Relaxed structures: Pm-3m LaPd3(100) on P4/nmm LaOBr(001)

1 cell of LaPd3(100) on 1 of LaOBr(001), with [001] along [100]; the film is strained by −1.0% and −1.0% in the plane and +1.0% along its normal. The learned potential PET-MAD placed the film on the substrate, for up to three pairs of terminations. DFT then relaxed up to 6 Å on each side of the interface, with the rest of the substrate held and the rest of the film rigid, and the same atoms of each slab alone.

The interface (6 Br, 9 La, 6 O and 9 Pd atoms), relaxed in r2SCAN+rVV10:
30
Lattice="4.1433 0 0 0 4.1433 0 0 0 48" pbc="T T F"
Br 2.07 0.003 7.111
La 0.003 2.072 8.7
O 0.007 0.002 9.896
O 2.076 2.072 9.894
La 2.073 0.003 11.097
Br 0 2.072 12.589
Br 2.072 0 14.614
La 0 2.072 16.107
O 0 0 17.302
O 2.072 2.072 17.302
La 2.072 0 18.496
Br 0 2.072 19.99
Br 2.072 0 22.015
La 0.001 2.071 23.496
O 2.073 2.071 24.693
O 0.002 4.142 24.693
La 2.073 4.143 25.887
Br 0.002 2.071 27.341
La 0.018 2.062 30.425
Pd 2.089 4.134 30.801
Pd 2.09 2.062 32.65
Pd 0.018 4.133 32.65
Pd 2.091 4.133 34.743
La 0.019 2.062 34.751
Pd 2.091 2.061 36.818
Pd 0.02 4.134 36.817
Pd 2.089 4.132 38.898
La 0.019 2.061 38.994
Pd 2.088 2.058 40.943
Pd 0.015 4.131 40.943

The strained slab of Pm-3m LaPd3(100) alone (3 La and 9 Pd atoms), relaxed in r2SCAN+rVV10:
12
Lattice="4.1433 0 0 0 4.1433 0 0 0 24" pbc="T T F"
La 0.024 2.069 6.768
Pd 2.096 4.139 7.174
Pd 2.096 2.067 8.986
Pd 0.024 4.139 8.986
La 0.025 2.068 11.098
Pd 2.097 4.14 11.087
Pd 2.097 2.068 13.165
Pd 0.026 4.141 13.164
Pd 2.095 4.139 15.244
La 0.025 2.068 15.341
Pd 2.094 2.065 17.29
Pd 0.021 4.138 17.289

The interface (6 Br, 9 La, 6 O and 9 Pd atoms), relaxed in r2SCAN+rVV10:
30
Lattice="4.1433 0 0 0 4.1433 0 0 0 46.08" pbc="T T F"
Br 2.07 0.003 6.521
La 0.003 2.072 8.109
O 0.007 0.002 9.306
O 2.076 2.072 9.304
La 2.073 0.003 10.507
Br 0 2.072 11.998
Br 2.072 0 14.023
La 0 2.072 15.517
O 0 0 16.711
O 2.072 2.072 16.711
La 2.072 0 17.906
Br 0 2.072 19.399
Br 2.072 0 21.424
La 0.011 2.081 22.909
O 0.014 0.01 24.108
O 2.084 2.083 24.108
La 2.087 0.013 25.3
Br 0.027 2.095 26.765
Pd 1.114 1.028 29.037
Pd 3.108 3.177 29.037
La 3.276 1.195 31.072
Pd 1.203 3.265 31.134
Pd 1.196 1.187 33.203
Pd 3.269 3.258 33.203
La 3.265 1.183 35.279
Pd 1.194 3.256 35.292
Pd 1.197 1.182 37.427
Pd 3.27 3.255 37.426
Pd 1.196 3.252 39.272
La 3.266 1.187 39.661

The strained slab of Pm-3m LaPd3(100) alone (3 La and 9 Pd atoms), relaxed in r2SCAN+rVV10:
12
Lattice="4.1433 0 0 0 4.1433 0 0 0 24" pbc="T T F"
Pd 1.27 1.247 6.713
Pd 3.342 3.318 6.713
La 3.343 1.248 8.681
Pd 1.271 3.319 8.775
Pd 1.272 1.248 10.845
Pd 3.343 3.32 10.845
La 3.344 1.248 12.908
Pd 1.272 3.32 12.921
Pd 1.276 1.247 15.056
Pd 3.349 3.32 15.055
Pd 1.275 3.317 16.901
La 3.345 1.251 17.29
